Relaxed structures from a DFT study of interstitial H near the interface of HfO2 on Si(001)

They can include metastable forms and reference structures, such as a clean host or a free molecule. Learned potentials proposed many of the starting structures, and made any amorphous part.

A periodic cell (H9Hf78O180Si208, net moment 1 μB), relaxed in HSE06:
475
Lattice="10.8885 10.8885 0 -10.8885 10.8885 0 -0.3885 -0.5417 31.6355" pbc="T T T"
O 1.328 9.358 0.179
O 1.331 20.254 0.181
O 1.177 4.142 0.305
O 1.178 15.032 0.306
Si -3.253 8.397 0.402
Si 7.636 8.398 0.404
Si 0.16 10.488 0.401
Si -5.526 10.72 0.445
Si 5.367 10.724 0.444
Si 0.159 21.379 0.407
Si 2.397 3.078 0.559
Si 2.397 13.968 0.559
Si -0.026 5.193 0.66
Si 2.387 8.229 0.706
Si -5.064 15.866 0.735
Si 5.829 15.864 0.737
Si -0.027 16.082 0.661
Si 2.386 19.121 0.707
Si -3.456 14.079 0.762
Si 7.439 14.078 0.767
Si 1.227 1.321 1.687
Si -1.564 9.493 1.699
Si 9.325 9.493 1.702
Si 1.226 12.208 1.682
Si -1.591 4.041 1.939
Si 3.965 4.112 1.935
Si -4.2 6.805 1.901
Si 6.687 6.804 1.9
Si -6.967 9.514 1.889
Si 3.923 9.515 1.884
Si -4.363 12.235 1.861
Si 6.528 12.235 1.864
Si -1.595 14.928 1.933
Si 3.967 15.001 1.934
Si 1.13 6.755 1.974
Si 1.129 17.646 1.973
Si -2.88 10.88 3.118
Si 8.01 10.88 3.121
Si -0.172 13.501 3.144
Si -0.168 2.613 3.153
Si -5.614 8.134 3.234
Si 5.274 8.134 3.232
Si -0.269 8.164 3.205
Si -8.347 10.916 3.185
Si 2.541 10.915 3.18
Si -0.269 19.052 3.207
Si -2.848 5.484 3.302
Si 2.579 5.452 3.278
Si -5.682 13.558 3.292
Si 5.208 13.559 3.293
Si 2.579 16.343 3.272
Si -2.849 16.371 3.299
Si 1.183 4.027 4.531
Si -4.232 9.527 4.525
Si 1.147 9.534 4.518
Si 6.657 9.525 4.525
Si -1.542 12.204 4.541
Si 9.348 12.204 4.545
Si 1.177 14.918 4.516
Si 1.147 20.422 4.52
Si 3.902 6.818 4.625
Si -7.027 12.218 4.633
Si 3.86 12.218 4.629
Si -4.271 14.964 4.573
Si 6.618 14.965 4.574
Si 3.901 17.706 4.624
Si -1.517 6.819 4.658
Si -1.519 17.705 4.655
Si -0.141 5.41 5.926
Si -2.916 8.184 5.944
Si 2.506 8.181 5.918
Si 7.972 8.18 5.943
Si -5.608 10.856 5.916
Si -0.2 10.862 5.921
Si 5.279 10.855 5.912
Si 10.689 10.86 5.925
Si -2.895 13.588 5.903
Si 2.502 13.602 5.94
Si 7.992 13.588 5.904
Si -0.141 16.296 5.92
Si 5.256 16.316 5.95
Si 2.506 19.069 5.919
Si 2.511 2.708 5.956
Si 5.258 5.426 5.95
Si 1.148 1.342 7.285
Si -1.534 4.063 7.259
Si 3.888 4.068 7.308
Si -4.272 6.81 7.281
Si 1.19 6.786 7.299
Si 6.619 6.807 7.283
Si -6.99 9.512 7.266
Si -1.552 9.519 7.307
Si 3.898 9.513 7.265
Si 9.335 9.515 7.307
Si -4.261 12.231 7.279
Si 1.147 12.239 7.274
Si 6.624 12.23 7.276
Si -1.532 14.952 7.256
Si 3.874 14.958 7.294
Si 1.187 17.672 7.295
Si -0.195 2.711 8.64
Si -2.892 5.442 8.599
Si -5.649 8.148 8.639
Si -0.194 8.144 8.648
Si 5.239 8.145 8.636
Si -8.352 10.875 8.61
Si 2.535 10.888 8.597
Si -5.626 13.587 8.648
Si -0.194 13.603 8.638
Si 5.24 13.584 8.628
Si -2.886 16.328 8.601
Si -0.196 19.025 8.649
Si 2.543 5.433 8.679
Si -2.914 10.877 8.668
Si 7.97 10.873 8.663
Si 2.54 16.322 8.676
Si -4.282 4.101 9.926
Si -1.555 1.367 9.996
Si 1.161 4.059 10.016
Si -6.977 6.795 10.026
Si -1.549 6.769 10.004
Si 3.915 6.794 10.027
Si -9.698 9.512 9.968
Si -4.303 9.506 10.009
Si 1.192 9.533 9.953
Si 6.583 9.502 10.006
Si -7.016 12.221 9.991
Si 3.87 12.219 9.992
Si -1.545 12.257 10.003
Si 1.165 14.945 10.018
Si -4.243 14.986 9.956
Si -1.55 17.655 10.01
Si -0.158 -0.001 11.313
Si -2.942 2.766 11.283
Si -2.957 8.101 11.343
Si 7.926 8.099 11.344
Si 2.536 8.19 11.325
Si -0.151 10.895 11.32
Si -2.888 13.658 11.332
Si 2.524 2.685 11.37
Si -5.609 5.411 11.358
Si -0.186 5.422 11.386
Si 5.292 5.408 11.359
Si -8.35 8.17 11.354
Si -5.678 10.869 11.369
Si 5.205 10.855 11.368
Si 2.525 13.574 11.375
Si -0.179 16.311 11.389
Si -1.547 9.503 12.568
Si 9.335 9.501 12.569
Si -4.318 12.331 12.609
Si 6.558 12.324 12.598
Si 3.935 4.025 12.69
Si -1.604 4.075 12.709
Si 1.231 6.8 12.677
Si 3.918 14.927 12.699
Si 1.229 17.667 12.708
Si 1.17 1.33 12.758
Si -4.288 6.744 12.781
Si 6.606 6.739 12.79
Si -7.029 9.507 12.773
Si 3.861 9.487 12.773
Si 1.178 12.22 12.771
Si -1.532 14.961 12.775
Si -2.913 10.945 13.788
Si 7.958 10.934 13.786
Si -0.212 8.154 13.934
Si -0.213 19.046 13.936
Si -0.255 2.708 14.04
Si 2.656 5.455 14.006
Si -5.692 8.1 14.12
Si 5.189 8.075 14.135
Si -5.619 13.603 14.119
Si -0.137 13.625 14.149
Si 5.25 13.588 14.105
Si 2.632 16.306 14.076
Si -2.919 5.383 14.175
Si -8.376 10.876 14.179
Si 2.525 10.865 14.172
Si -2.894 16.28 14.182
Si 0.877 4.45 15.063
Si -4.247 9.625 15.124
Si 6.65 9.598 15.13
Si -1.681 1.317 15.285
Si -1.653 12.216 15.278
Si -1.488 6.82 15.377
Si -9.785 9.424 15.406
Si 1.104 9.425 15.4
Si -1.43 17.674 15.396
Si -6.905 12.177 15.524
Si 3.946 12.199 15.533
Si 1.296 14.989 15.497
Si -4.316 4.033 15.566
Si -6.976 6.726 15.61
Si 3.901 6.689 15.631
Si -4.28 14.929 15.579
H 1.944 3.572 16.418
Si -2.824 8.391 16.404
Si 8.1 8.37 16.415
Si -0.574 10.605 16.539
Si 10.325 10.614 16.546
Si 1.958 7.616 16.623
Si 1.976 18.511 16.629
Si 0.235 5.948 16.694
Si -5.341 10.882 16.742
Si 5.531 10.882 16.73
Si 0.323 16.76 16.701
Si -3.208 13.188 16.755
Si 7.652 13.192 16.753
Si 2.903 13.857 16.869
Si 5.187 5.203 17.116
Si -7.781 13.726 17.054
Si 5.135 16.094 17.083
O -1.738 9.51 17.179
O 9.167 9.511 17.184
O -3.93 7.697 17.328
O 6.975 7.688 17.322
O -4.265 12.018 17.292
O 6.61 12.012 17.293
O 4.023 14.911 17.535
O -6.723 14.852 17.64
H -2.538 2.844 17.943
H -2.512 13.725 17.949
O -0.261 0.412 18.012
H 2.165 8.033 18.028
O -5.897 9.936 17.975
O 4.988 9.913 17.951
O -0.286 11.3 18.003
H 2.182 18.947 18.028
O -0.016 5.354 18.17
O -0.03 16.304 18.208
O 2.349 13.201 18.256
O -8.318 13.093 18.447
O -5.151 5.75 18.505
O 5.77 5.781 18.53
Hf 5.993 7.994 19.049
Hf -4.907 7.988 19.051
Hf -1.643 10.224 19.292
Hf 9.25 10.215 19.3
O -3.157 8.976 19.43
O 7.746 8.963 19.416
Hf 1.011 12.278 19.448
Hf 1.023 1.365 19.494
O 1.689 10.292 19.531
O -6.974 7.88 19.579
O 3.921 7.886 19.574
O -9.198 10.269 19.564
Hf -7.192 9.987 19.737
Hf 3.691 9.994 19.701
O -0.273 2.819 19.776
O -0.301 13.716 19.781
Hf -0.738 4.833 19.949
O -2.262 6.136 19.857
O -2.777 11.77 19.895
O 8.106 11.764 19.885
O -2.294 17.022 19.867
O 4.344 11.945 19.953
O 5.991 13.887 20.043
Hf -0.759 15.733 19.963
O -6.503 11.909 20.067
O -4.885 13.901 20.069
Hf 3.962 14.051 20.223
O -0.761 8.741 20.29
Hf -6.9 14.019 20.25
O -0.757 19.627 20.307
O 2.509 4.516 20.504
Hf -4.033 4.935 20.451
O 2.504 15.447 20.492
Hf -4.04 15.826 20.476
O -2.349 3.759 20.637
O -5.387 9.665 20.641
O 5.508 9.718 20.609
O -4.335 7.082 20.722
O -2.357 14.655 20.676
O -0.38 0.366 20.779
O 6.538 7.118 20.755
O -0.38 11.257 20.767
Hf -4.588 11.694 20.843
Hf 6.265 11.769 20.777
O 4.833 5.054 21.075
Hf 3.355 6.605 21.142
O -8.798 12.816 21.113
O 2.106 12.864 21.054
O 4.837 15.931 21.053
Hf 3.348 17.484 21.139
Hf -2.477 7.826 21.158
Hf -2.485 18.726 21.178
Hf -1.66 1.994 21.38
Hf -1.658 12.886 21.388
O 0.367 5.264 21.534
Hf -10.017 9.556 21.492
Hf 0.868 9.572 21.47
O 0.357 16.152 21.544
O 1.53 7.638 21.573
O 2.954 10.069 21.626
O 1.532 18.514 21.589
O -7.928 10.039 21.661
O -3.302 9.945 21.914
O 7.631 9.884 21.895
O -3.551 12.801 22.221
O 7.335 12.81 22.185
O 4.06 13.765 22.247
Hf 1.682 3.794 22.298
O -6.439 7.63 22.331
O 4.427 7.671 22.323
O -6.839 13.764 22.283
Hf 1.676 14.689 22.286
O -1.732 6.341 22.422
O -1.737 17.23 22.432
O -3.965 4.93 22.494
O -3.974 15.811 22.522
O -0.207 2.809 22.559
O 5.261 11.347 22.641
O -0.2 13.699 22.56
O -5.633 11.328 22.693
Hf 3.215 11.748 22.736
O -0.707 8.727 22.824
Hf -5.19 9.087 22.79
Hf 5.718 9.102 22.756
Hf -7.682 11.741 22.754
O -0.695 19.611 22.849
O 3.05 5.441 22.938
O 3.05 16.314 22.936
Hf 0.175 6.758 22.994
Hf 0.17 17.64 23.008
O -3.453 7.962 23.219
Hf -5.864 15.418 23.242
Hf 5.036 15.418 23.226
O 7.435 7.958 23.253
O -9.804 10.627 23.277
O 1.093 10.626 23.267
O -1.614 11.633 23.394
O 9.245 11.644 23.398
O 2.052 2.241 23.7
Hf 8.632 9.747 23.721
Hf -2.261 9.755 23.714
O 2.058 13.135 23.673
Hf -3.028 6.004 24.021
Hf -3.035 16.892 24.033
Hf 0.224 1.469 24.096
O 0.881 5.04 24.061
Hf -4.122 12.365 24.124
Hf 0.233 12.358 24.092
Hf 6.796 12.373 24.098
O 0.881 15.925 24.067
O 1.642 7.73 24.341
O 6.692 10.353 24.431
O -4.924 14.123 24.441
O 5.997 14.129 24.399
O 1.645 18.61 24.354
O -5.123 5.985 24.518
O 5.752 5.99 24.527
O -4.191 10.342 24.47
O -7.573 10.615 24.508
O 3.329 10.628 24.485
O -0.935 6.646 24.838
O -5.902 8.572 24.77
O 4.996 8.584 24.758
O -0.939 17.532 24.85
Hf 2.625 6.001 24.951
Hf 2.629 16.876 24.954
O 3.676 4.257 25.093
O 3.691 15.133 25.091
O -2.324 4.418 25.225
O -2.325 15.303 25.232
Hf -9.218 9.572 25.274
Hf 1.682 9.58 25.26
O 0.26 2.852 25.547
O 0.266 13.74 25.547
O -5.757 12.206 25.617
O 5.146 12.222 25.597
O -1.992 9.611 25.701
O 8.879 9.605 25.709
Hf -0.354 4.798 25.772
O -3.211 7.054 25.833
O -10.142 11.286 25.802
O 0.763 11.291 25.797
O -2.886 12.399 25.769
O 8.005 12.398 25.768
Hf -0.355 15.684 25.778
Hf -6.094 10.256 25.913
Hf 4.808 10.27 25.891
O -3.218 17.929 25.853
Hf -5.186 7.237 26.113
Hf 5.696 7.253 26.11
Hf -6.483 13.891 26.394
Hf 4.401 13.882 26.406
O 1.428 5.662 26.549
O -7.208 6.821 26.491
O 3.673 6.836 26.49
Hf -1.445 7.77 26.565
O 1.432 16.545 26.553
Hf -1.457 18.654 26.578
O 0.374 8.712 26.728
O 0.361 19.598 26.74
O -7.822 9.477 26.798
O 3.08 9.494 26.78
Hf -3.065 3.281 26.862
O -4.928 4.169 26.91
Hf -3.065 14.169 26.868
O -4.927 15.06 26.917
O -4.648 9.17 27.062
O 6.244 9.187 27.054
O 2.538 2.689 27.347
Hf -2.847 10.741 27.31
Hf 8.039 10.747 27.317
Hf 0.508 1.821 27.365
O -1.087 3.385 27.365
Hf 0.509 12.71 27.364
O 2.538 13.58 27.35
O -1.085 14.272 27.366
O -0.971 5.988 27.512
O -0.97 16.874 27.519
O -1.041 0.491 27.868
O 4.527 11.202 27.944
O -1.039 11.379 27.86
O -6.366 11.182 27.955
O -3.757 12.571 28.029
O 7.132 12.578 28.03
O -4.749 6.716 28.125
Hf 2.356 6.656 28.12
O 6.133 6.724 28.127
Hf 2.362 17.548 28.123
O -1.953 8.9 28.206
O 8.923 8.898 28.218
O -9.433 11.1 28.56
O 1.459 11.104 28.555
O -3.042 4.314 28.746
O 3.7 5.273 28.673
Hf -0.044 9.72 28.693
O -3.043 15.202 28.75
O 3.701 16.164 28.682
Hf -0.05 20.607 28.7
Hf -7.751 9.921 28.814
Hf 3.147 9.927 28.795
O -6.13 13.82 28.785
O 4.758 13.826 28.784
Hf -5.013 4.87 28.897
Hf -5.014 15.763 28.897
Hf -0.769 4.624 29.025
O -9.23 8.453 29.001
O 1.668 8.456 28.989
Hf -0.767 15.511 29.029
O 0.56 2.975 29.089
O 0.56 13.863 29.09
Hf 2.534 3.61 29.163
O 1.231 5.358 29.187
Hf -4.522 8.47 29.184
Hf 6.379 8.475 29.184
O -3.927 10.425 29.186
O 6.962 10.434 29.189
Hf 2.531 14.503 29.167
O 1.232 16.248 29.189
O -6.5 8.431 29.256
O 4.402 8.451 29.256
Hf -5.222 12.035 29.28
Hf 5.667 12.04 29.281
O -3.401 7.376 30.514
O 7.49 7.375 30.517
O -0.66 10.243 30.517
O 10.223 10.246 30.524
O -6.437 10.861 30.659
O 4.46 10.873 30.661
O -5.507 4.851 30.813
O -8.114 13.331 30.767
O 2.775 13.334 30.768
O -5.518 15.743 30.811
O -1.101 5.114 30.916
H -3.631 13.198 30.919
H 7.265 13.199 30.925
O -1.101 16.005 30.917
H 2.649 7.01 31.188
H 2.65 17.903 31.19
O -4.8 9.031 31.612
O 6.094 9.035 31.612

A periodic cell (H9Hf78O180Si208, charge -1), relaxed in HSE06:
475
Lattice="10.8885 10.8885 0 -10.8885 10.8885 0 -0.3885 -0.5417 31.6355" pbc="T T T"
O -4.369 9.598 0.002
O 6.52 9.597 -0.003
O 1.359 9.367 0.18
O 1.361 20.255 0.177
O 1.196 4.147 0.311
O 1.2 15.04 0.309
Si -3.232 8.403 0.405
Si 7.658 8.404 0.403
Si 0.179 10.483 0.405
Si 0.179 21.37 0.402
Si 5.412 10.747 0.469
Si -5.474 10.751 0.475
Si 2.409 3.073 0.561
Si 2.409 13.963 0.564
Si -0.013 5.192 0.661
Si 2.417 8.236 0.707
Si -5.037 15.857 0.74
Si 5.849 15.859 0.736
Si -0.012 16.084 0.66
Si 2.419 19.126 0.707
Si -3.422 14.076 0.779
Si 7.464 14.076 0.776
Si 1.242 1.315 1.688
Si -1.536 9.485 1.71
Si 9.352 9.485 1.709
Si 1.243 12.205 1.69
Si -1.568 4.04 1.95
Si 3.99 4.101 1.935
Si -4.18 6.803 1.899
Si 6.711 6.804 1.899
Si -6.934 9.523 1.889
Si 3.955 9.521 1.887
Si -4.318 12.241 1.901
Si 6.568 12.24 1.896
Si -1.566 14.931 1.949
Si 3.99 14.991 1.937
Si 1.156 6.755 1.97
Si 1.156 17.646 1.97
Si -2.841 10.874 3.141
Si 8.045 10.874 3.139
Si -0.145 2.609 3.161
Si -5.59 8.133 3.237
Si 5.3 8.133 3.236
Si -0.239 8.158 3.214
Si -8.324 10.913 3.188
Si 2.568 10.913 3.185
Si -0.144 13.501 3.16
Si -0.24 19.047 3.214
Si 2.604 5.447 3.275
Si -2.828 5.484 3.307
Si -5.656 13.561 3.31
Si 5.233 13.559 3.308
Si 2.603 16.337 3.276
Si -2.826 16.374 3.307
Si 1.21 4.022 4.535
Si -4.204 9.519 4.536
Si 1.177 9.53 4.524
Si 6.685 9.519 4.536
Si 1.209 14.912 4.535
Si 1.174 20.419 4.528
Si 3.929 6.813 4.625
Si -7.004 12.213 4.641
Si -1.508 12.202 4.559
Si 3.886 12.212 4.641
Si 9.379 12.198 4.56
Si -4.245 14.967 4.586
Si 6.643 14.964 4.586
Si 3.927 17.702 4.627
Si -1.492 6.813 4.664
Si -1.492 17.703 4.665
Si -2.87 2.695 5.914
Si -0.115 5.402 5.931
Si 2.535 8.175 5.924
Si -5.583 10.85 5.924
Si 5.307 10.849 5.925
Si -0.163 10.86 5.932
Si 10.719 10.855 5.938
Si -2.87 13.586 5.913
Si -0.116 16.292 5.933
Si 2.532 19.063 5.926
Si 2.536 2.704 5.965
Si 5.284 5.427 5.96
Si -2.888 8.175 5.955
Si 8 8.176 5.958
Si 2.536 13.592 5.962
Si 5.282 16.313 5.959
Si 1.177 1.337 7.297
Si -1.506 4.056 7.269
Si 3.915 4.064 7.314
Si -4.244 6.8 7.294
Si 1.218 6.779 7.303
Si 6.646 6.802 7.297
Si -6.965 9.505 7.276
Si -1.519 9.517 7.309
Si 3.926 9.504 7.277
Si 9.365 9.51 7.322
Si -4.236 12.227 7.286
Si 1.18 12.226 7.299
Si 6.655 12.223 7.289
Si -1.507 14.946 7.271
Si 3.913 14.949 7.313
Si 1.215 17.668 7.308
Si -2.864 5.431 8.613
Si -5.625 8.138 8.646
Si -0.163 8.142 8.65
Si -8.326 10.868 8.624
Si 2.569 10.869 8.625
Si -2.863 16.32 8.617
Si -0.168 2.705 8.653
Si 2.57 5.426 8.686
Si 5.267 8.14 8.651
Si -2.883 10.871 8.667
Si 8.001 10.869 8.68
Si -5.602 13.581 8.656
Si -0.167 13.594 8.652
Si 5.286 13.579 8.654
Si 2.568 16.311 8.685
Si -0.166 19.021 8.665
Si -1.516 1.355 10.017
Si -4.224 4.084 9.967
Si 1.192 4.051 10.028
Si -6.949 6.779 10.035
Si -1.523 6.774 10
Si 3.944 6.78 10.039
Si -9.669 9.507 9.989
Si -4.27 9.499 10.002
Si 1.223 9.505 9.982
Si 6.612 9.497 10.02
Si -6.992 12.219 10.001
Si -1.52 12.246 10.012
Si 3.905 12.214 10.008
Si 1.19 14.939 10.031
Si -4.223 14.975 9.973
Si -1.524 17.649 10.022
Si -0.124 -0.005 11.344
Si -2.868 2.755 11.339
Si -2.935 8.095 11.344
Si -0.125 10.882 11.33
Si -2.867 13.643 11.344
Si 2.546 2.676 11.391
Si -5.577 5.397 11.371
Si -0.156 5.437 11.376
Si 5.311 5.397 11.379
Si -8.325 8.148 11.361
Si 7.954 8.093 11.357
Si 2.571 8.157 11.364
Si -5.642 10.858 11.357
Si 5.245 10.861 11.385
Si 2.552 13.566 11.385
Si -0.156 16.303 11.402
Si -1.529 9.495 12.573
Si 9.362 9.491 12.586
Si -4.306 12.319 12.617
Si 6.61 12.31 12.637
Si 3.94 4.028 12.717
Si -1.519 4.097 12.743
Si 1.253 6.77 12.716
Si -6.985 9.49 12.748
Si 3.946 14.917 12.711
Si 1.239 17.664 12.729
Si 1.199 1.33 12.796
Si -4.256 6.736 12.789
Si 6.633 6.731 12.798
Si 3.894 9.49 12.781
Si 1.2 12.214 12.78
Si -1.518 14.952 12.783
Si -2.902 10.93 13.794
Si 8.002 10.914 13.831
Si -0.193 8.149 13.94
Si -0.214 19.029 13.966
Si -0.15 2.775 14.118
Si 2.648 5.405 14.094
Si -5.669 8.086 14.117
Si 5.231 8.092 14.132
Si -5.623 13.575 14.129
Si 5.279 13.582 14.119
Si 2.647 16.292 14.08
Si -2.886 5.377 14.183
Si -8.321 10.828 14.159
Si 2.549 10.862 14.179
Si -0.123 13.614 14.154
Si -2.881 16.263 14.196
Si -4.216 9.594 15.135
Si 6.691 9.573 15.167
Si -1.634 1.359 15.261
Si -1.645 12.207 15.28
Si -1.417 6.773 15.389
Si -9.762 9.41 15.39
Si 1.122 9.421 15.406
Si -1.451 17.673 15.421
Si 1.3 4.085 15.504
Si -6.94 12.182 15.549
Si 3.969 12.193 15.544
Si 1.306 14.98 15.503
Si -4.288 4.028 15.581
Si -6.967 6.719 15.608
Si 3.935 6.723 15.612
Si -4.29 14.914 15.574
H 1.143 1.281 16.296
Si 0.01 0.277 16.448
Si -2.779 8.348 16.414
Si 8.117 8.37 16.511
Si -0.564 10.597 16.542
Si 1.991 7.617 16.625
Si 1.982 18.503 16.624
Si 0.337 5.867 16.697
Si -5.344 10.874 16.735
Si 5.556 10.874 16.735
Si 0.321 16.757 16.689
Si -3.212 13.178 16.752
Si 7.69 13.183 16.754
Si 2.902 2.953 16.901
Si 2.912 13.848 16.87
Si 5.152 5.2 17.082
Si 5.14 16.092 17.08
O -1.715 9.489 17.183
O 6.924 7.646 17.329
O -3.902 7.661 17.321
O 9.101 9.416 17.284
O -4.254 11.996 17.293
O 6.635 12.01 17.282
O 4.037 4.024 17.517
O 4.028 14.908 17.53
H -2.513 2.84 17.95
H -2.515 13.715 17.944
H 2.186 8.057 18.023
O -5.887 9.904 17.96
O 4.993 9.925 17.97
O -0.298 11.302 18.007
H 2.191 18.924 18.026
O -0.299 0.481 18.055
O -0.03 5.428 18.207
O -0.028 16.293 18.198
O 2.361 13.19 18.262
O 2.424 2.375 18.363
O 5.73 5.721 18.525
O -5.167 5.763 18.507
Hf -4.917 7.995 19.022
Hf 5.96 7.975 19.039
Hf 9.229 10.168 19.168
Hf -1.666 10.227 19.293
O -3.175 8.977 19.406
Hf 0.999 12.281 19.444
Hf 1 1.397 19.461
O 7.666 8.971 19.476
O -9.209 10.293 19.512
O 1.668 10.294 19.536
O -6.984 7.885 19.573
O 3.883 7.879 19.57
Hf -7.218 9.99 19.707
Hf 3.671 9.993 19.701
O -0.298 2.849 19.788
O -0.312 13.719 19.776
O -2.312 6.147 19.853
O 8.097 11.734 19.866
O -2.812 11.773 19.883
Hf -0.777 15.738 19.941
O -2.304 17.035 19.854
Hf -0.776 4.857 19.953
O -6.572 11.935 19.966
O 4.353 11.931 19.983
O -4.939 13.88 20.043
O 5.974 13.922 20.014
Hf -6.975 14.046 20.197
Hf 3.968 14.043 20.221
O -0.786 8.747 20.298
O -0.791 19.627 20.267
Hf -4.064 4.945 20.438
Hf -4.076 15.83 20.442
O 2.466 4.56 20.498
O 2.491 15.434 20.485
O -2.382 3.767 20.625
O -5.407 9.721 20.625
O 5.447 9.683 20.646
O -2.39 14.654 20.625
O -4.377 7.122 20.729
O 6.511 7.078 20.736
O -0.373 0.38 20.768
O -0.405 11.265 20.764
Hf 6.284 11.684 20.791
Hf -4.652 11.782 20.777
O 4.798 5.044 21.049
Hf 3.319 6.6 21.128
O -8.8 12.865 21.081
O 2.087 12.852 21.057
O 4.813 15.948 21.061
Hf 3.326 17.499 21.132
Hf -2.512 18.726 21.142
Hf -2.515 7.843 21.161
Hf -1.682 1.987 21.333
Hf -10.068 9.58 21.448
Hf -1.683 12.895 21.362
O 0.327 5.27 21.546
Hf 0.844 9.575 21.469
O 0.336 16.157 21.524
O 1.501 7.64 21.576
O -7.976 10.079 21.626
O 2.927 10.069 21.632
O 1.5 18.528 21.569
O -3.28 9.891 21.893
O 7.519 9.96 21.938
O -3.576 12.819 22.185
O 7.311 12.808 22.159
O -6.853 13.766 22.246
O 4.042 13.768 22.248
Hf 1.639 3.798 22.284
O 4.402 7.643 22.326
O -6.485 7.67 22.32
Hf 1.655 14.691 22.266
O -1.76 6.357 22.421
O -1.769 17.224 22.421
O -3.989 4.946 22.488
O -0.229 13.702 22.547
O -4.005 15.813 22.495
O -0.239 2.801 22.551
O -5.65 11.358 22.646
Hf -5.197 9.104 22.746
O 5.235 11.351 22.669
Hf -7.695 11.762 22.724
Hf 3.196 11.757 22.727
O -0.717 8.734 22.843
Hf 5.657 9.097 22.776
O -0.762 19.611 22.801
O 3.02 5.429 22.933
O 3.029 16.319 22.928
Hf 0.148 6.764 22.996
Hf 0.138 17.648 22.982
O -3.483 7.961 23.242
O 7.394 7.966 23.226
Hf -5.889 15.413 23.216
Hf 5.02 15.415 23.22
O -9.856 10.598 23.28
O 1.062 10.627 23.269
O -1.66 11.646 23.394
O 9.204 11.64 23.4
O 2.019 2.235 23.675
Hf 8.585 9.746 23.705
Hf -2.28 9.754 23.709
O 2.029 13.139 23.664
Hf -3.062 6.01 24.014
O 0.851 15.929 24.046
Hf -3.072 16.895 24.009
Hf 0.187 1.461 24.077
O 0.852 5.04 24.06
Hf -4.129 12.378 24.088
Hf 0.205 12.362 24.077
Hf 6.77 12.373 24.071
O 1.623 7.723 24.346
O 1.612 18.605 24.338
O -4.228 10.355 24.432
O -4.924 14.132 24.41
O 6.014 14.139 24.382
O -5.162 5.99 24.512
O 5.717 5.989 24.515
O 6.641 10.358 24.488
O -7.592 10.621 24.474
O 3.302 10.628 24.483
O -0.965 6.649 24.84
O -5.921 8.576 24.752
O 4.949 8.573 24.764
O -0.968 17.537 24.832
Hf 2.604 5.986 24.942
Hf 2.601 16.87 24.931
O 3.651 4.238 25.086
O 3.668 15.127 25.086
O -2.349 4.422 25.216
Hf -9.243 9.58 25.229
Hf 1.656 9.582 25.245
O -2.357 15.307 25.211
O 0.224 2.846 25.532
O 0.235 13.74 25.535
O -5.779 12.219 25.589
O 5.102 12.246 25.586
O -2.039 9.605 25.701
O 8.857 9.607 25.69
Hf -0.386 4.793 25.764
O -3.247 7.036 25.849
O -10.156 11.289 25.792
O 0.732 11.292 25.79
O -2.916 12.398 25.759
O 7.977 12.4 25.759
Hf -0.39 15.684 25.755
O -3.251 17.931 25.836
Hf -6.102 10.265 25.872
Hf 4.802 10.283 25.876
Hf -5.222 7.246 26.102
Hf 5.663 7.245 26.108
Hf -6.519 13.881 26.398
Hf 4.356 13.883 26.421
O 1.4 5.642 26.54
O -7.246 6.816 26.483
O 3.644 6.812 26.496
O 1.398 16.524 26.53
Hf -1.482 7.767 26.563
Hf -1.483 18.655 26.555
O 0.338 8.716 26.723
O 0.337 19.599 26.717
Hf -3.104 3.284 26.838
O -7.833 9.475 26.759
O 3.062 9.478 26.765
Hf -3.102 14.173 26.846
O -4.965 4.176 26.903
O -4.963 15.065 26.905
O -4.673 9.185 27.047
O 6.216 9.181 27.053
Hf 0.475 1.82 27.349
O 2.501 2.689 27.343
Hf -2.878 10.754 27.302
Hf 8.01 10.757 27.292
O -1.122 14.268 27.349
O -1.123 3.379 27.354
Hf 0.472 12.71 27.353
O 2.492 13.58 27.354
O -0.995 5.986 27.511
O -0.997 16.874 27.502
O -1.067 0.483 27.856
O -6.394 11.199 27.936
O 4.499 11.205 27.934
O -1.066 11.373 27.86
O -3.777 12.589 28.023
O 7.111 12.589 28.021
Hf 2.305 6.632 28.108
O -4.803 6.731 28.13
O 6.092 6.729 28.132
Hf 2.301 17.519 28.096
O -1.987 8.894 28.21
O 8.898 8.892 28.202
O -9.459 11.093 28.545
O 1.433 11.096 28.545
O -3.074 4.326 28.733
O 3.66 5.275 28.699
Hf -0.073 9.714 28.683
Hf -7.778 9.908 28.744
Hf 3.117 9.91 28.749
O -3.07 15.215 28.734
O 3.655 16.161 28.687
Hf -0.077 20.6 28.678
O -6.164 13.828 28.77
O 4.724 13.829 28.771
Hf -5.048 4.876 28.886
Hf -5.05 15.764 28.888
Hf -0.816 4.612 29.019
O -9.244 8.434 28.964
O 1.649 8.439 28.971
Hf -0.82 15.504 29.016
O 0.519 2.962 29.084
O 0.512 13.853 29.089
Hf 2.492 3.602 29.164
O 1.187 5.342 29.184
Hf -4.512 8.485 29.18
Hf 6.381 8.486 29.179
O -3.94 10.443 29.168
O 6.951 10.445 29.167
Hf 2.484 14.496 29.172
O 1.184 16.234 29.178
O -6.478 8.514 29.309
O 4.413 8.511 29.305
Hf -5.253 12.042 29.271
Hf 5.642 12.044 29.272
O -3.396 7.385 30.513
O 7.499 7.386 30.512
O -0.658 10.225 30.522
O 10.228 10.22 30.519
O -6.36 10.946 30.721
O 4.523 10.94 30.713
O -5.507 4.837 30.81
O -8.128 13.321 30.758
O 2.761 13.322 30.761
O -5.5 15.724 30.814
O -1.109 5.095 30.921
H -3.598 13.185 30.941
H 7.289 13.185 30.938
O -1.107 15.987 30.919
H 2.675 7.016 31.186
H 2.677 17.904 31.188
